Relaxed point defects in BiAsTe3 (R3m)

Each is one defect in a periodic cell, named by the atoms that it adds and removes. Nearby atoms may have rearranged, and its site needn't be the most stable one. Unless it was free, the lattice is the bulk crystal's, which may come from another functional.

One Te vacancy (As12Bi12Te35), relaxed in r2SCAN+rVV10:
59
Lattice="12.6423 0 0 2.107 8.5155 10.2579 -18.9634 -6.0825 10.2579" pbc="T T T"
Te 8.374 -0.032 0.106
Bi -2.036 -1.225 2.107
Te -2.095 1.201 3.945
Te 6.32 1.153 3.922
Te 2.154 1.1 3.951
Te -2.105 -3.643 6.927
Te 2.057 3.604 6.94
Te 6.295 3.643 6.925
Te -6.3 -3.704 6.955
Te -10.558 -3.619 6.986
Te -4.216 0.023 7.002
Te -0.014 -0.016 7.01
Te 4.246 -0.018 7.011
Te 10.501 3.657 6.955
As -4.15 -4.887 8.301
As -12.692 -4.819 8.397
As 4.226 2.377 8.374
As -4.234 2.504 8.393
As 6.293 6.18 8.446
As -8.101 -4.939 8.511
As 2.062 -1.363 8.509
As 0.035 2.345 8.476
As 1.934 5.957 8.495
As 10.426 6.002 8.492
As -2.118 -1.094 8.558
As -6.269 -0.991 8.609
Te -12.645 -2.443 10.247
Te -2.111 1.225 10.232
Te -6.336 1.271 10.239
Te 8.427 4.83 10.229
Te -0.015 4.851 10.237
Te -8.418 -2.443 10.32
Te -4.208 -2.394 10.315
Te 2.087 1.231 10.269
Te 4.204 4.848 10.266
Te 2.155 8.47 10.272
Bi 8.473 7.343 12.215
Bi -6.271 -3.711 12.407
Bi -10.516 -3.631 12.41
Bi -8.406 -0.006 12.377
Bi -4.238 0.019 12.373
Bi -0.001 0.01 12.352
Bi 2.063 3.621 12.374
Bi -14.785 -3.659 12.468
Bi -2.194 3.665 12.516
Bi -6.471 3.996 12.49
Bi 4.483 7.001 12.452
Te -14.771 -1.2 14.2
Te -10.531 -1.179 14.194
Te -6.315 -1.221 14.183
Te -0.008 2.411 14.206
Te -8.408 2.507 14.186
Te -4.314 2.502 14.2
Te -2.14 6.122 14.189
Te 2.189 6.073 14.181
Te -14.726 1.224 17.203
Te -10.539 1.224 17.226
Te -6.316 1.176 17.284
Te -12.664 2.442 20.472
